Relaxed structures from a DFT study of an ordered monolayer of the aminosilane C16H21NSi (O-H* + R-SiMe2(NMe2) → O-SiMe2R* + HNMe2, R = biphenyl-4-yl) on α-quartz SiO2(0001) with 9.7 geminal silanols per nm²

They can include metastable forms, forms that only their symmetry keeps from distorting, and reference structures, such as a clean host or a free molecule. Many lattices were held, and may come from another functional. Learned potentials proposed many of the starting structures, and made any amorphous part.

A slab (28 C, 40 H, 36 O and 17 Si atoms), relaxed in rev-vdW-DF2 with the first 24 atoms held:
121
Lattice="-8.2789 -1.5933 0 5.5193 -6.3731 0 0 0 42" pbc="T T F"
H -2.756 -7.263 1.009
O -2.461 -6.338 1
H 0.924 -4.077 1.009
O 1.218 -3.152 1
H -3.676 -2.483 1.009
O -3.381 -1.558 1
H -0.725 -6.367 1.192
H -5.324 -4.774 1.192
H -1.645 -1.588 1.192
O 0.182 -6.099 1.441
O -4.417 -4.506 1.441
O -0.738 -1.32 1.441
Si 1.347 -6.998 2.098
Si -3.253 -5.405 2.098
Si 0.427 -2.218 2.098
O 2.318 -5.86 2.697
O -2.282 -4.266 2.697
O -6.881 -2.673 2.697
O -3.629 -6.429 3.291
O 0.051 -3.242 3.291
O -4.549 -1.649 3.291
Si 3.385 -5.634 3.89
Si -1.215 -4.04 3.89
Si -5.814 -2.447 3.89
O -0.747 -5.483 4.478
O -5.298 -3.862 4.498
O -1.623 -0.675 4.505
O 2.668 -4.782 5.097
O -1.866 -3.224 5.131
O -6.54 -1.642 5.104
Si -1.075 -6.508 5.7
Si 2.668 -3.281 5.738
Si -1.94 -1.715 5.72
O -3.459 -1.53 6.271
O -2.532 -6.286 6.373
O 1.245 -2.921 6.443
O 0.036 -6.302 6.868
O -4.484 -4.684 6.896
O -0.873 -1.474 6.93
Si 1.365 -7.016 7.443
Si -3.219 -5.427 7.58
Si 0.457 -2.109 7.623
O 2.413 -5.87 7.91
O -2.167 -4.353 8.192
O -6.939 -2.52 8.345
O -4.484 -1.576 8.736
O -3.635 -6.402 8.824
O 0.065 -3.161 8.805
Si 3.35 -5.702 9.233
Si -1.095 -4.134 9.392
Si -5.68 -2.46 9.409
O -5.065 -3.929 9.658
O -1.548 -0.714 9.821
O -0.237 -5.458 9.857
H -5.55 -4.732 9.97
H -2.105 -1.469 10.096
H 1.465 -5.062 10.225
H -0.574 -6.296 10.263
O 2.437 -4.879 10.342
O -1.825 -3.455 10.678
O -6.024 -1.652 10.828
H 0.245 -2.154 10.865
H -3.9 -5.238 11.401
H -3.371 -7.249 11.574
H 1.497 -3.009 11.825
C 0.76 -2.197 11.831
H -3.586 -1.322 11.998
H 0.213 -5.114 12.093
H -4.795 -3.891 12.091
C -3.929 -4.54 12.24
Si -6.879 -2.13 12.243
Si -2.405 -3.49 12.25
C -2.693 -7.251 12.434
H -2.236 -6.26 12.54
H 0.028 -2.431 12.609
C -2.845 -1.731 12.708
H -1.975 -1.059 12.728
C 0.058 -4.813 13.13
H -4.049 -5.107 13.17
H 5.002 -5.838 13.352
C -1.112 -4.119 13.485
H 1.979 -5.557 13.679
H -3.326 -1.728 13.701
H -5.702 -4.337 13.926
C 1.074 -5.066 14.042
C -6.096 -2.211 13.97
C -5.619 -3.421 14.506
H -1.122 -6.568 14.573
C -1.232 -3.751 14.84
C -0.656 -7.507 14.874
H 3.002 -6.491 15.111
H -2.119 -3.207 15.185
C 0.955 -4.697 15.395
C -0.234 -4.044 15.772
C -5.046 -3.502 15.77
C 3.029 -5.956 16.062
H -4.647 -4.459 16.112
C -5.661 -1.221 16.167
C 2.022 -5.02 16.372
C -5.009 -2.38 16.617
H -0.685 -0.588 16.678
H -0.195 -6.716 16.812
H -0.394 -3.752 16.814
C 4.061 -6.238 16.957
H -2.924 -3.979 17.301
C 2.082 -4.397 17.634
H 1.344 -3.638 17.905
C -4.295 -2.416 17.912
C -3.213 -3.296 18.103
C 4.107 -5.601 18.198
C 3.107 -4.684 18.534
H 0.038 -7.244 18.861
H 4.915 -5.82 18.901
C -4.634 -1.552 18.969
C -2.49 -3.301 19.294
H -1.648 -3.99 19.413
H 3.139 -4.168 19.497
C -3.912 -1.558 20.161
C -2.832 -2.427 20.329
H -4.193 -0.875 20.966
H -2.262 -2.425 21.261

A slab (28 C, 40 H, 36 O and 17 Si atoms), relaxed in rev-vdW-DF2 with the first 24 atoms held:
121
Lattice="-8.2789 -1.5933 0 5.5193 -6.3731 0 0 0 42" pbc="T T F"
H -2.756 -7.263 1.009
O -2.461 -6.338 1
H 0.924 -4.077 1.009
O 1.218 -3.152 1
H -3.676 -2.483 1.009
O -3.381 -1.558 1
H -0.725 -6.367 1.192
H -5.324 -4.774 1.192
H -1.645 -1.588 1.192
O 0.182 -6.099 1.441
O -4.417 -4.506 1.441
O -0.738 -1.32 1.441
Si 1.347 -6.998 2.098
Si -3.253 -5.405 2.098
Si 0.427 -2.218 2.098
O 2.318 -5.86 2.697
O -2.282 -4.266 2.697
O -6.881 -2.673 2.697
O -3.629 -6.429 3.291
O 0.051 -3.242 3.291
O -4.549 -1.649 3.291
Si 3.385 -5.634 3.89
Si -1.215 -4.04 3.89
Si -5.814 -2.447 3.89
O -0.719 -5.477 4.467
O -5.318 -3.866 4.497
O -1.639 -0.682 4.51
O 2.689 -4.787 5.108
O -1.889 -3.235 5.124
O -6.53 -1.626 5.105
Si -1.045 -6.489 5.7
Si 2.672 -3.285 5.743
Si -1.954 -1.728 5.72
O -3.465 -1.55 6.297
O -2.492 -6.214 6.373
O 1.235 -2.991 6.449
O 0.068 -6.274 6.865
O -4.468 -4.642 6.881
O -0.875 -1.517 6.92
Si 1.374 -7.015 7.463
Si -3.189 -5.356 7.575
Si 0.454 -2.149 7.614
O 2.454 -5.897 7.927
O -2.159 -4.287 8.237
O -6.907 -2.548 8.249
O -3.598 -6.344 8.801
O -4.531 -1.538 8.766
O 0.087 -3.148 8.853
Si 3.431 -5.693 9.214
Si -5.711 -2.493 9.372
Si -1.115 -4.06 9.47
O -5.027 -3.931 9.629
O -1.361 -0.664 9.758
H -5.484 -4.758 9.924
O -0.314 -5.383 10.029
H -1.833 -1.474 10.044
H -0.705 -6.238 10.322
H 1.557 -5.08 10.314
O 2.526 -4.873 10.335
O -1.833 -3.259 10.701
O -6.192 -1.78 10.785
H -3.885 -1.123 11.002
H 0.11 -2.403 11.213
H -3.701 -5.161 11.446
H 1.649 -3.111 11.727
H 4.842 -5.779 11.849
C -3.331 -1.274 11.934
H -2.48 -0.58 11.937
C 0.848 -2.421 12.019
H -4.909 -4.094 12.128
Si -2.704 -3.017 12.14
C -3.886 -4.445 12.253
Si -6.856 -2.273 12.277
H -2.086 -6.361 12.394
C -2.603 -7.321 12.56
H -3.977 -0.99 12.769
H 0.371 -2.831 12.916
H -3.825 -4.952 13.224
H -2.99 -7.31 13.589
C -1.781 -2.963 13.795
C -5.843 -2.254 13.888
H -1.81 -0.8 13.92
H 0.024 -6.484 14.03
H -1.669 -5.103 14.128
H 2.218 -2.798 14.193
C -1.525 -1.727 14.418
C -1.434 -4.113 14.526
C -5.407 -1.079 14.533
C -5.704 -3.45 14.616
C -0.891 -1.638 15.654
C -0.813 -4.034 15.772
C -4.818 -1.106 15.796
C -5.127 -3.483 15.884
H -0.662 -0.651 16.067
H 1.081 -6.551 16.229
H -0.592 -4.957 16.315
H -5.064 -4.435 16.416
C -0.506 -2.791 16.357
C -4.663 -2.313 16.502
H 1.308 -4.532 17.405
H -3.17 -4.313 17.574
C 0.195 -2.693 17.654
C -4.05 -2.357 17.847
C 1.106 -3.683 18.063
H -0.75 -0.835 18.243
C -3.322 -3.484 18.269
H 0.74 -6.783 18.46
C -0.01 -1.595 18.508
C -4.19 -1.286 18.747
C 1.799 -3.573 19.268
C -2.755 -3.539 19.54
H 2.516 -4.347 19.552
C 0.688 -1.479 19.709
H -2.172 -4.415 19.836
C -3.624 -1.341 20.021
C 1.599 -2.465 20.095
C -2.905 -2.469 20.424
H 0.513 -0.615 20.354
H 1.764 -6.873 20.706
H -6.12 -3.957 21.026
H -2.452 -2.507 21.417

A slab (28 C, 40 H, 36 O and 17 Si atoms), relaxed in rev-vdW-DF2 with the first 24 atoms held:
121
Lattice="-8.2789 -1.5933 0 5.5193 -6.3731 0 0 0 42" pbc="T T F"
H -2.756 -7.263 1.009
O -2.461 -6.338 1
H 0.924 -4.077 1.009
O 1.218 -3.152 1
H -3.676 -2.483 1.009
O -3.381 -1.558 1
H -0.725 -6.367 1.192
H -5.324 -4.774 1.192
H -1.645 -1.588 1.192
O 0.182 -6.099 1.441
O -4.417 -4.506 1.441
O -0.738 -1.32 1.441
Si 1.347 -6.998 2.098
Si -3.253 -5.405 2.098
Si 0.427 -2.218 2.098
O 2.318 -5.86 2.697
O -2.282 -4.266 2.697
O -6.881 -2.673 2.697
O -3.629 -6.429 3.291
O 0.051 -3.242 3.291
O -4.549 -1.649 3.291
Si 3.385 -5.634 3.89
Si -1.215 -4.04 3.89
Si -5.814 -2.447 3.89
O -0.725 -5.478 4.474
O -5.275 -3.858 4.481
O -1.671 -0.684 4.525
O 2.687 -4.774 5.098
O -1.893 -3.237 5.124
O -6.535 -1.634 5.105
Si -1.053 -6.497 5.701
Si 2.689 -3.27 5.725
Si -1.978 -1.737 5.733
O -3.484 -1.593 6.341
O -2.504 -6.237 6.371
O 1.249 -2.912 6.385
O 0.058 -6.291 6.87
O -4.474 -4.654 6.892
O -0.888 -1.511 6.921
Si 1.356 -7.03 7.491
Si -3.201 -5.387 7.578
Si 0.466 -2.121 7.578
O 2.449 -5.912 7.918
O -2.16 -4.316 8.23
O -6.939 -2.514 8.267
O -3.624 -6.37 8.802
O 0.156 -3.205 8.759
O -4.566 -1.505 8.829
Si 3.421 -5.748 9.219
Si -1.044 -4.093 9.393
Si -5.77 -2.442 9.419
O -5.097 -3.897 9.662
O -1.375 -0.728 9.732
O -0.278 -5.438 9.945
H 2.669 -3.119 9.868
H -1.792 -1.545 10.087
H -0.698 -6.264 10.279
H 1.543 -5.187 10.323
O 2.513 -4.99 10.369
O -1.671 -3.254 10.653
O -6.291 -1.733 10.841
H -4.03 -5.029 11.158
H 0.784 -2.972 11.163
H -2.559 -5.832 11.708
H 4.598 -6.291 11.843
H 2.406 -3.064 11.898
H -4.211 -1.805 11.908
C -3.309 -5.07 11.975
C 1.397 -2.663 12.017
H -2.632 -1.03 12.065
Si -2.387 -3.478 12.169
Si -6.901 -2.44 12.297
C -3.254 -1.851 12.444
H -0.362 -5.573 12.499
C -0.303 -0.174 12.707
H -3.802 -5.424 12.889
H 0.985 -3.115 12.918
H -0.788 -0.981 13.277
H -3.003 -7.278 13.38
C -0.282 -4.93 13.38
C -1.147 -3.833 13.537
H -3.452 -1.667 13.508
H -4.978 -4.165 13.777
C -6.013 -2.276 13.978
H 1.379 -6.06 14.116
C 0.736 -5.197 14.287
C -5.186 -3.323 14.434
H -1.483 -6.844 14.672
C -0.982 -3.058 14.701
H 3.276 -5.643 14.856
H -1.644 -2.206 14.894
C -6.33 -1.291 14.928
C 0.93 -4.393 15.421
C 0.036 -3.324 15.62
C -4.623 -3.335 15.705
C 3.185 -5.368 15.91
H -3.997 -4.18 16.005
C -5.774 -1.29 16.21
H 5.113 -6.196 16.409
C 2.034 -4.692 16.359
H 0.162 -2.659 16.48
C -4.88 -2.293 16.616
C 4.23 -5.669 16.783
H -0.486 -6.833 16.884
H -2.426 -3.26 17.262
C 1.975 -4.32 17.713
C -4.22 -2.253 17.939
C 4.154 -5.29 18.126
H 1.089 -3.807 18.097
C -2.936 -2.8 18.112
C 3.023 -4.611 18.585
H -3.308 -7.12 18.812
H -5.846 -1.24 18.948
C -4.838 -1.649 19.048
C -2.289 -2.734 19.345
H -1.287 -3.157 19.454
H 2.954 -4.314 19.634
C -4.191 -1.584 20.281
C -2.911 -2.122 20.435
H -4.69 -1.111 21.13
H -2.402 -2.067 21.4

A slab (28 C, 44 H, 48 O and 22 Si atoms), relaxed in rev-vdW-DF2 with the first 32 atoms held:
142
Lattice="1.8398 -9.5597 0 8.2789 1.5933 0 0 0 42" pbc="T T F"
H 1.844 -8.857 1.009
O 2.138 -7.931 1
H 5.523 -5.67 1.009
O 5.818 -4.745 1
H 0.924 -4.077 1.009
O 1.219 -3.152 1
H 4.603 -0.89 1.009
O 4.898 0.035 1
H 3.874 -7.961 1.192
H 7.554 -4.774 1.192
H 2.955 -3.181 1.192
H 6.634 0.006 1.192
O 4.781 -7.693 1.441
O 8.461 -4.506 1.441
O 3.861 -2.913 1.441
O 7.541 0.274 1.441
Si 5.946 -8.591 2.098
Si 1.347 -6.998 2.098
Si 5.026 -3.811 2.098
Si 0.427 -2.218 2.098
O 6.917 -7.453 2.697
O 2.318 -5.86 2.697
O 5.997 -2.673 2.697
O 1.398 -1.08 2.697
O 9.25 -6.429 3.291
O 4.65 -4.835 3.291
O 8.33 -1.649 3.291
O 3.73 -0.056 3.291
Si 7.984 -7.227 3.89
Si 3.385 -5.634 3.89
Si 7.064 -2.447 3.89
Si 2.465 -0.854 3.89
O 3.866 -7.062 4.479
O 7.538 -3.878 4.505
O 2.965 -2.258 4.548
O 6.671 0.904 4.461
O 7.302 -6.4 5.121
O 2.689 -4.801 5.112
O 6.38 -1.639 5.114
O 1.726 -0.019 5.087
Si 3.544 -8.078 5.71
Si 7.252 -4.897 5.745
Si 6.317 -0.122 5.672
Si 2.643 -3.307 5.758
O 4.805 0.095 6.203
O 2.105 -7.785 6.406
O 5.799 -4.673 6.446
O 1.163 -3.056 6.395
O 4.677 -7.861 6.85
O 8.36 -4.639 6.913
O 7.367 0.103 6.895
O 3.734 -3.154 6.964
Si 5.995 -8.607 7.418
Si 0.429 -2.142 7.533
Si 1.39 -6.918 7.586
Si 5.058 -3.826 7.626
O 7.057 -7.484 7.911
O 1.431 -0.997 8.059
O 2.36 -5.806 8.241
O 6.022 -2.672 8.24
O 3.807 -0.031 8.666
O 9.216 -6.282 8.831
O 8.283 -1.471 8.822
O 4.662 -4.816 8.895
Si 7.882 -7.122 9.264
Si 2.305 -0.319 9.274
Si 3.153 -5.144 9.508
H 1.473 -3.628 9.536
Si 7.042 -2.337 9.476
O 3.552 -8.412 9.627
H 2.58 -8.312 9.7
H 6.02 -5.915 9.758
O 2.416 -3.714 9.832
O 6.906 -6.114 10.146
O 6.648 1.217 10.119
H 7.424 -4.529 10.231
O 7.785 -3.605 10.15
H 6.296 0.296 10.203
H 2.544 -2.206 10.471
O 6.287 -1.405 10.586
O 2.388 -1.232 10.606
O 3.303 -5.985 10.864
H 9.6 -6.752 11.825
H 8.466 -0.092 11.774
H 3.837 -0.006 11.917
H 5.68 -6.817 12.025
H 4.066 -3.172 12.012
H 3.007 -8.846 12.105
Si 5.845 -1.462 12.235
H 5.651 -3.94 12.329
H 8.83 -3.722 12.294
H 5.322 0.933 12.283
C 2.218 -8.16 12.44
Si 2.782 -6.385 12.42
C 4.759 0.017 12.513
C 5.007 -3.083 12.579
C 8.445 -0.432 12.813
C 1.408 -5.276 12.985
C 5.554 -6.498 13.061
H 1.725 -4.226 13.071
H 2.081 -1.136 13.219
C 7.366 -1.191 13.293
H 7.675 -6.568 13.443
H 1.962 -8.423 13.481
C 4.271 -6.206 13.544
H 4.751 -3.173 13.649
C 1.24 -1.694 13.637
H 4.49 0.062 13.58
C 6.685 -6.361 13.861
H 9.332 -4.012 13.978
C 7.401 -1.597 14.641
C 4.161 -5.783 14.881
C 1.271 -2.097 14.981
H 2.604 0.272 15.035
H 6.573 -2.18 15.061
C 6.573 -5.935 15.194
H 8.686 -7.64 15.296
H 3.178 -5.552 15.304
C 8.47 -1.259 15.471
C 5.289 -5.646 15.691
C 3.024 -0.465 15.727
C 2.424 -1.734 15.836
C 8.807 -6.776 15.957
C 7.783 -5.812 16.036
H 4.576 0.869 16.407
H 8.463 -1.573 16.518
C 4.13 -0.125 16.505
H 2.461 -9.015 16.663
C 1.681 -8.253 16.732
H 5.175 -5.331 16.733
H 2.52 -3.644 16.847
C 2.962 -2.647 16.76
C 7.948 -4.735 16.922
H 7.169 -3.969 16.983
C 4.662 -1.048 17.409
C 4.071 -2.308 17.536
C 1.838 -7.168 17.599
C 9.105 -4.615 17.693
H 5.532 -0.782 18.015
H 2.745 -7.075 18.201
H 4.48 -3.035 18.242
H 9.219 -3.764 18.37

A slab (28 C, 44 H, 48 O and 22 Si atoms), relaxed in rev-vdW-DF2 with the first 32 atoms held:
142
Lattice="-1.8398 9.5597 0 -9.1988 3.1866 0 0 0 42" pbc="T T F"
H -4.596 2.296 1.009
O -4.301 3.221 1
H -9.195 3.89 1.009
O -8.9 4.815 1
H -5.516 7.076 1.009
O -5.221 8.001 1
H -10.115 8.669 1.009
O -9.82 9.595 1
H -2.565 3.192 1.192
H -7.164 4.786 1.192
H -3.485 7.972 1.192
H -8.084 9.565 1.192
O -1.658 3.46 1.441
O -6.257 5.053 1.441
O -2.578 8.24 1.441
O -7.177 9.833 1.441
Si -0.493 2.562 2.098
Si -5.092 4.155 2.098
Si -1.413 7.341 2.098
Si -6.012 8.935 2.098
O -4.122 5.293 2.697
O -8.721 6.887 2.697
O -5.041 10.073 2.697
O -9.641 11.666 2.697
O -0.869 1.538 3.291
O -5.468 3.131 3.291
O -1.789 6.317 3.291
O -6.388 7.911 3.291
Si -2.135 0.739 3.89
Si -6.734 2.333 3.89
Si -3.054 5.519 3.89
Si -7.654 7.112 3.89
O -2.581 4.091 4.493
O -7.138 5.696 4.503
O -3.494 8.869 4.489
O -8.081 10.463 4.495
O -2.838 1.568 5.114
O -7.392 3.157 5.121
O -3.77 6.343 5.109
O -8.357 7.932 5.106
Si -2.869 3.074 5.733
Si -7.431 4.66 5.727
Si -3.829 7.85 5.714
Si -8.416 9.435 5.716
O -8.934 4.84 6.324
O -9.912 9.655 6.321
O -5.291 8.121 6.375
O -4.298 3.335 6.46
O -1.713 3.309 6.855
O -6.331 4.906 6.912
O -2.729 8.069 6.892
O -7.339 9.658 6.922
Si -9.607 5.769 7.476
Si -10.589 10.57 7.49
Si -5.041 4.211 7.625
Si -6 8.996 7.56
O -8.504 6.844 7.971
O -9.535 11.706 7.966
O -4.994 10.154 8.114
O -4.024 5.316 8.265
O -0.837 1.695 8.775
O -1.753 6.51 8.817
O -5.501 3.281 8.877
O -6.353 8.071 8.857
Si -2.1 0.835 9.331
Si -6.789 2.383 9.309
Si -7.617 7.141 9.316
Si -2.908 5.542 9.437
O -2.059 4.218 9.891
O -3.212 9.044 9.899
O -8.019 10.622 10.004
O -6.978 5.868 10.072
H -8.408 9.709 10.07
H -2.458 3.35 10.168
H -7.389 4.973 10.202
H -9.563 7.778 10.216
H -3.654 8.207 10.157
H -8.679 3.078 10.324
O -8.604 8.041 10.294
O -7.714 3.288 10.352
O -2.806 1.726 10.519
O -3.57 6.253 10.749
H -5.76 8.741 11.455
H -4.503 3.817 11.778
H -0.472 2.224 11.899
Si -3.472 1.563 12.072
H -5.739 2.567 12.058
H -9.82 8.873 12.094
H -7.195 9.517 12.138
C -6.105 9.436 12.237
C -4.733 2.904 12.347
H -5.999 6.585 12.337
H -1.735 8.121 12.349
Si -3.523 6.433 12.433
H -3.311 8.947 12.357
C -2.76 8.092 12.755
C -0.703 1.841 12.901
C -5.266 6.251 13.086
C -10.158 8.527 13.073
H -5.862 8.986 13.21
C -2.037 1.637 13.285
H -5.499 5.206 13.327
H -4.75 3.162 13.419
H -7.815 4.758 13.364
C -2.327 5.352 13.395
C -8.84 4.668 13.733
H -8.151 8.07 13.671
H -2.676 8.221 13.845
H -5.399 6.849 14.003
C -9.196 8.109 13.984
C -2.266 1.182 14.599
C -2.681 4.924 14.686
C -9.08 4.075 14.982
H -3.732 4.932 14.991
H -5.133 10.62 14.967
C -9.549 7.735 15.294
C -1.214 0.809 15.43
H -7.007 8.682 15.387
H -6.564 5.04 15.487
C -1.717 4.543 15.621
C -7.987 3.433 15.744
C -6.724 4.033 15.883
C -7.218 7.97 16.189
H -1.793 8.031 16.177
C -8.504 7.402 16.288
C -10.026 11.717 16.304
H -3.261 9.97 16.429
C -5.697 3.376 16.561
H -2.033 4.273 16.634
H -4.727 3.865 16.684
H -5.235 8.129 17.022
C -8.996 11.057 16.972
C -5.905 2.104 17.101
C -6.224 7.673 17.122
C -8.758 6.538 17.368
H -9.164 10.057 17.377
H -9.735 6.059 17.455
H -6.937 11.147 17.625
C -6.493 6.807 18.184
C -7.766 6.245 18.304
H -5.713 6.568 18.911
H -7.983 5.553 19.121

A slab (28 C, 44 H, 48 O and 22 Si atoms), relaxed in rev-vdW-DF2 with the first 32 atoms held:
142
Lattice="1.8398 -9.5597 0 8.2789 1.5933 0 0 0 42" pbc="T T F"
H 1.844 -8.857 1.009
O 2.138 -7.931 1
H 5.523 -5.67 1.009
O 5.818 -4.745 1
H 0.924 -4.077 1.009
O 1.219 -3.152 1
H 4.603 -0.89 1.009
O 4.898 0.035 1
H 3.874 -7.961 1.192
H 7.554 -4.774 1.192
H 2.955 -3.181 1.192
H 6.634 0.006 1.192
O 4.781 -7.693 1.441
O 8.461 -4.506 1.441
O 3.861 -2.913 1.441
O 7.541 0.274 1.441
Si 5.946 -8.591 2.098
Si 1.347 -6.998 2.098
Si 5.026 -3.811 2.098
Si 0.427 -2.218 2.098
O 6.917 -7.453 2.697
O 2.318 -5.86 2.697
O 5.997 -2.673 2.697
O 1.398 -1.08 2.697
O 9.25 -6.429 3.291
O 4.65 -4.835 3.291
O 8.33 -1.649 3.291
O 3.73 -0.056 3.291
Si 7.984 -7.227 3.89
Si 3.385 -5.634 3.89
Si 7.064 -2.447 3.89
Si 2.465 -0.854 3.89
O 3.864 -7.062 4.488
O 7.563 -3.874 4.488
O 2.943 -2.27 4.529
O 6.666 0.909 4.482
O 7.309 -6.392 5.122
O 2.688 -4.81 5.115
O 6.371 -1.64 5.111
O 1.733 -0.021 5.093
Si 3.545 -8.081 5.718
Si 7.267 -4.883 5.732
Si 2.624 -3.312 5.743
Si 6.317 -0.128 5.689
O 4.81 0.098 6.237
O 2.101 -7.804 6.416
O 5.806 -4.623 6.399
O 1.141 -3.105 6.388
O 4.671 -7.869 6.866
O 8.374 -4.621 6.904
O 3.722 -3.115 6.931
O 7.371 0.067 6.915
Si 5.985 -8.611 7.45
Si 1.396 -6.911 7.584
Si 5.061 -3.774 7.574
Si 8.7 -0.615 7.55
O 7.031 -7.48 7.964
O 1.459 -1.092 8.065
O 2.406 -5.836 8.242
O 6.016 -2.606 8.182
O 3.789 -0.035 8.697
O 9.191 -6.234 8.846
O 4.684 -4.737 8.841
O 8.296 -1.554 8.841
Si 7.942 -7.187 9.277
Si 2.293 -0.389 9.288
Si 3.242 -5.174 9.483
Si 6.991 -2.354 9.469
O 3.482 -8.507 9.638
H 2.506 -8.425 9.65
H 1.476 -3.745 9.579
O 2.391 -3.847 9.947
O 6.855 1.108 9.933
H 6.456 0.219 10.124
H 7.272 -4.591 10.203
O 7.604 -3.655 10.204
O 7.038 -6.281 10.327
H 6.088 -6.491 10.432
H 2.532 -2.28 10.5
O 6.245 -1.379 10.555
O 2.405 -1.301 10.622
O 3.6 -6.049 10.796
H 4.033 0.463 11.613
H 4.575 -3.462 11.726
H 9.629 -6.607 11.778
H 2.941 -8.942 12.113
H 8.23 0.226 12.059
H 5.786 -5.166 12.228
H 9.182 -3.635 12.166
Si 5.711 -1.296 12.175
H 7.364 -8.363 12.302
Si 3.043 -6.453 12.337
C 2.251 -8.14 12.41
C 4.836 0.34 12.356
C 4.563 -2.721 12.539
H 3.535 -2.342 12.624
C 1.766 -5.207 12.853
H 2.152 -4.18 12.88
C 8.267 -0.366 12.978
C 5.74 -5.774 13.132
C 7.221 -1.256 13.286
H 1.92 -8.333 13.447
C 4.565 -6.475 13.446
H 4.364 0.365 13.354
H 4.812 -3.245 13.474
H 1.909 -1.153 13.523
H 7.782 -5.301 13.638
C 1.099 -1.831 13.808
C 6.877 -5.84 13.934
H 1.4 -5.459 13.862
C 7.314 -1.982 14.487
C 4.573 -7.237 14.63
H 6.507 -2.657 14.788
H 3.676 -7.788 14.936
C 1.222 -2.615 14.965
C 6.889 -6.636 15.088
C 8.435 -1.868 15.31
C 5.712 -7.322 15.432
C 2.479 -2.617 15.745
H 2.605 -4.775 15.807
H 2.68 -0.467 15.807
H 6.346 0.638 15.81
C 8.12 -6.76 15.903
H 8.372 -4.631 16.127
C 3.074 -3.837 16.111
C 3.132 -1.422 16.089
C 8.656 -8.021 16.214
H 8.493 -2.445 16.238
H 5.693 -7.922 16.348
C 8.785 -5.614 16.367
C 4.284 -3.864 16.807
C 4.328 -1.449 16.808
C 7.973 1.43 16.988
C 1.658 -7.315 17.146
H 4.744 -4.824 17.055
H 4.812 -0.512 17.094
C 4.908 -2.668 17.169
H 8.385 0.443 17.209
C 2.173 -8.575 17.463
H 2.151 -6.414 17.519
H 5.848 -2.684 17.725
H 3.073 -8.664 18.077
